Relaxed structures: Cu(001) on ZnO(10−10) (wurtzite structure)

The metal film is strained to fit the substrate, and the learned potential PET-MAD placed it. DFT then relaxed the substrate's upper half and the film's two nearest planes, with the rest of the film rigid.

The substrate's slab alone (18 O and 18 Zn atoms), relaxed in r2SCAN+rVV10:
36
Lattice="0 5.1955 0 -9.6755 0 0 0 0 24.9603" pbc="T T F"
O -6.45 1.986 5.5
O -3.225 1.986 5.5
O 0 1.986 5.5
Zn -6.453 0.167 5.771
Zn -3.228 0.167 5.771
Zn -0.003 0.167 5.771
Zn -8.062 2.583 6.318
Zn -4.837 2.583 6.318
Zn -1.612 2.583 6.318
O -8.066 4.55 6.381
O -4.84 4.55 6.381
O -1.615 4.55 6.381
Zn -8.063 0.002 8.28
Zn -4.838 0.002 8.28
Zn -1.613 0.002 8.28
O -8.063 1.973 8.28
O -4.838 1.973 8.28
O -1.613 1.973 8.28
Zn -6.452 2.618 9.129
Zn -3.226 2.618 9.129
Zn -0.001 2.618 9.129
O -6.451 4.583 9.18
O -3.226 4.583 9.18
O -0.001 4.583 9.18
O -6.45 1.987 11.044
O -3.225 1.987 11.044
O 0 1.987 11.044
Zn -6.451 0.02 11.136
Zn -3.226 0.02 11.136
Zn -0.001 0.02 11.136
Zn -8.063 2.797 11.658
Zn -4.838 2.797 11.658
Zn -1.613 2.797 11.658
O -8.064 4.617 11.956
O -4.838 4.617 11.956
O -1.613 4.617 11.956

The strained film alone (32 Cu atoms), relaxed in r2SCAN+rVV10:
32
Lattice="0 5.1955 0 -9.6755 0 0 0 0 24.9603" pbc="T T F"
Cu -8.789 0.557 13.973
Cu -6.37 0.557 13.973
Cu -3.951 0.557 13.973
Cu -1.532 0.557 13.973
Cu -8.789 3.154 13.973
Cu -6.37 3.154 13.973
Cu -3.951 3.154 13.973
Cu -1.532 3.154 13.973
Cu -7.58 1.855 15.722
Cu -5.162 1.855 15.722
Cu -2.743 1.855 15.722
Cu -0.324 1.855 15.722
Cu -7.58 4.453 15.722
Cu -5.162 4.453 15.722
Cu -2.743 4.453 15.722
Cu -0.324 4.453 15.722
Cu -8.791 0.558 17.545
Cu -6.372 0.558 17.545
Cu -3.953 0.558 17.545
Cu -1.534 0.558 17.545
Cu -8.791 3.156 17.545
Cu -6.372 3.156 17.545
Cu -3.953 3.156 17.545
Cu -1.534 3.156 17.545
Cu -7.582 1.857 19.326
Cu -5.163 1.857 19.326
Cu -2.744 1.857 19.326
Cu -0.325 1.857 19.326
Cu -7.582 4.455 19.326
Cu -5.163 4.455 19.326
Cu -2.744 4.455 19.326
Cu -0.325 4.455 19.326
